Relaxed crystal structures

YB6 (P4/mmm), relaxed in r2SCAN:
{"group": "P4/mmm", "cell": {"a": 4.092, "c": 8.186}, "sites": [["Y", "2g", 0, 0, 0.237], ["B", "2h", 0.5, 0.5, 0.1512], ["B", "2h", 0.5, 0.5, 0.35], ["B", "4o", 0.1991, 0.5, 0.5], ["B", "4n", 0.1984, 0.5, 0]]}

YScB4C4 (P4/m), relaxed in r2SCAN:
{"group": "P4/m", "cell": {"a": 5.305, "c": 3.438}, "sites": [["Y", "1a", 0, 0, 0], ["Sc", "1c", 0.5, 0.5, 0], ["B", "4k", 0.3662, 0.8615, 0.5], ["C", "4k", 0.1639, 0.6613, 0.5]]}

Y4B5C4 (Immm), relaxed in r2SCAN:
{"group": "Immm", "cell": {"a": 3.407, "b": 3.649, "c": 26.126}, "sites": [["Y", "4i", 0, 0, 0.4282], ["Y", "4j", 0.5, 0, 0.2987], ["B", "2a", 0, 0, 0], ["B", "4i", 0, 0, 0.1135], ["B", "4j", 0.5, 0, 0.1496], ["C", "4i", 0, 0, 0.0551], ["C", "4j", 0.5, 0, 0.2068]]}

YBC (Pnnm), relaxed in r2SCAN:
{"group": "Pnnm", "cell": {"a": 12.983, "b": 3.625, "c": 3.612}, "sites": [["Y", "4g", 0.3483, 0.1413, 0], ["B", "4g", 0.054, 0.1063, 0], ["C", "4g", 0.1637, 0.1435, 0]]}

CaYB3C2 (Amm2), relaxed in PBEsol:
{"group": "Amm2", "cell": {"a": 3.661, "b": 3.358, "c": 13.612}, "sites": [["Y", "2a", 0, 0, 0.138], ["Ca", "2a", 0, 0, 0.8717], ["B", "2b", 0.5, 0, 0.502], ["B", "2b", 0.5, 0, 0.2865], ["B", "2b", 0.5, 0, 0.7207], ["C", "2b", 0.5, 0, 0.3976], ["C", "2b", 0.5, 0, 0.6084]]}

CaYB4C4 (P4/m), relaxed in PBEsol:
{"group": "P4/m", "cell": {"a": 5.332, "c": 3.569}, "sites": [["Y", "1a", 0, 0, 0], ["Ca", "1c", 0.5, 0.5, 0], ["B", "4k", 0.3628, 0.8627, 0.5], ["C", "4k", 0.1599, 0.6633, 0.5]]}

Y2B3C5 (Amm2), relaxed in PBEsol:
{"group": "Amm2", "cell": {"a": 3.549, "b": 7.414, "c": 7.444}, "sites": [["Y", "4d", 0, 0.2518, 0.245], ["B", "4e", 0.5, 0.1408, -0.0068], ["B", "2b", 0.5, 0, 0.635], ["C", "2b", 0.5, 0, 0.8354], ["C", "2b", 0.5, 0, 0.1586], ["C", "2b", 0.5, 0, 0.3528], ["C", "4e", 0.5, 0.1536, 0.4884]]}

LaY2B6C3 (R-3m), relaxed in r2SCAN:
{"group": "R-3m", "cell": {"a": 6.629, "c": 11.204}, "sites": [["La", "3a", 0, 0, 0], ["Y", "6c", 0, 0, 0.3075], ["B", "18g", 0.275, 0, 0.5], ["C", "9d", 0.5, 0, 0.5]]}
